Relaxed surfaces of FeNi5Al2 (Cmmm)

Miller indices refer to the conventional cell with roughly a = 7.3 Å, b = 6.7 Å, c = 3.6 Å. A slab's termination, or an adsorbate's site, needn't be the most stable one. Unless it was free, the lattice is the bulk crystal's, which may come from another functional.

A (221) slab (10 Al, 5 Fe and 25 Ni atoms, net moment 23.4 μB), relaxed in r2SCAN:
40
Lattice="4.9784 0 0 0.3003 8.8024 0 0 0 22.5212" pbc="T T F"
Al 1.479 8.243 7.004
Al 3.583 3.72 7.133
Fe 5.024 5.976 7.101
Ni 2.384 1.582 7.232
Ni 1.101 3.793 7.188
Ni 2.531 5.993 7.228
Ni 4.874 1.584 7.252
Ni 3.938 8.153 7.269
Ni 1.075 6.846 9.11
Ni 2.194 0.191 9.219
Fe 4.696 0.203 9.201
Al 1.137 2.446 9.168
Ni 2.341 4.588 9.19
Ni 4.813 4.6 9.187
Ni 3.587 2.366 9.284
Al 3.556 6.745 9.294
Ni 0.791 1.033 11.211
Al 1.125 5.451 11.159
Ni 2.189 3.192 11.261
Fe 4.678 3.192 11.261
Ni 3.587 5.35 11.31
Ni 2.339 7.593 11.261
Ni 4.828 7.593 11.261
Al 3.253 0.933 11.362
Ni 0.79 4.018 13.237
Al 1.122 8.441 13.227
Ni 2.037 1.795 13.332
Ni 4.543 1.784 13.334
Ni 2.183 6.193 13.302
Fe 4.66 6.18 13.321
Al 3.241 3.938 13.353
Ni 3.603 8.34 13.411
Ni 1.847 0.391 15.293
Ni 3.277 2.59 15.333
Ni 1.994 4.802 15.29
Ni 4.482 4.799 15.27
Ni 0.74 7.033 15.252
Fe 4.332 0.408 15.42
Al 0.794 2.664 15.389
Al 3.199 6.943 15.517

A (110) slab (12 Al, 6 Fe and 30 Ni atoms, net moment 26.3 μB), relaxed in r2SCAN:
48
Lattice="4.9784 0 0 0 7.2656 0 0 0 29.0479" pbc="T T F"
Ni 0.083 0 7.3
Ni 2.581 0 7.264
Al 3.825 1.891 8.198
Al 3.825 5.374 8.198
Ni 1.366 1.807 8.417
Ni 1.366 5.459 8.417
Fe 0.302 3.633 9.504
Ni 2.788 3.633 9.503
Fe 0.291 0 9.569
Ni 2.803 0 9.585
Ni 4.189 1.825 10.72
Ni 4.189 5.441 10.72
Al 1.725 1.83 10.899
Al 1.725 5.436 10.899
Ni 0.452 0 12.046
Ni 2.939 0 12.038
Ni 0.444 3.633 12.033
Ni 2.939 3.633 12.028
Al 4.144 1.818 13.181
Al 4.144 5.448 13.181
Ni 1.687 1.816 13.363
Ni 1.687 5.45 13.363
Fe 0.599 0 14.53
Ni 3.09 0 14.527
Fe 0.603 3.633 14.517
Ni 3.089 3.633 14.52
Ni 4.493 1.817 15.685
Ni 4.493 5.449 15.685
Al 2.036 1.815 15.867
Al 2.036 5.45 15.867
Ni 0.757 0 17.015
Ni 3.241 0 17.02
Ni 0.749 3.633 17.002
Ni 3.241 3.633 17.01
Al 4.455 1.803 18.149
Al 4.455 5.462 18.149
Ni 1.991 1.808 18.328
Ni 1.991 5.458 18.328
Fe 0.899 0 19.544
Ni 3.392 0 19.545
Fe 0.911 3.633 19.479
Ni 3.377 3.633 19.463
Ni 4.813 1.826 20.631
Ni 4.813 5.439 20.631
Al 2.354 1.742 20.85
Al 2.354 5.524 20.85
Ni 1.118 3.633 21.747
Ni 3.598 3.633 21.784

A (100) slab (6 Al, 3 Fe and 15 Ni atoms, net moment 13.6 μB), relaxed in r2SCAN with the first 8 atoms held:
24
Lattice="3.6328 0 0 0 6.8248 0 0 0 23.3593" pbc="T T F"
Al 1.816 3.412 10.695
Ni 0 1.706 10.852
Ni 0 5.119 10.852
Al 1.816 0 11.009
Ni 0 0 12.664
Ni 1.816 1.826 12.664
Fe 0 3.412 12.664
Ni 1.816 4.998 12.664
Al 1.816 0 7.083
Ni 0 1.635 7.309
Ni 0 5.189 7.309
Al 1.816 3.412 7.355
Ni 1.816 1.595 9.05
Ni 0 3.412 9.005
Ni 1.816 5.23 9.05
Fe 0 0 9.057
Al 1.816 0 14.329
Ni 0 1.698 14.495
Ni 0 5.127 14.495
Al 1.816 3.412 14.595
Ni 1.816 1.602 16.193
Ni 0 3.412 16.228
Ni 1.816 5.222 16.193
Fe 0 0 16.365
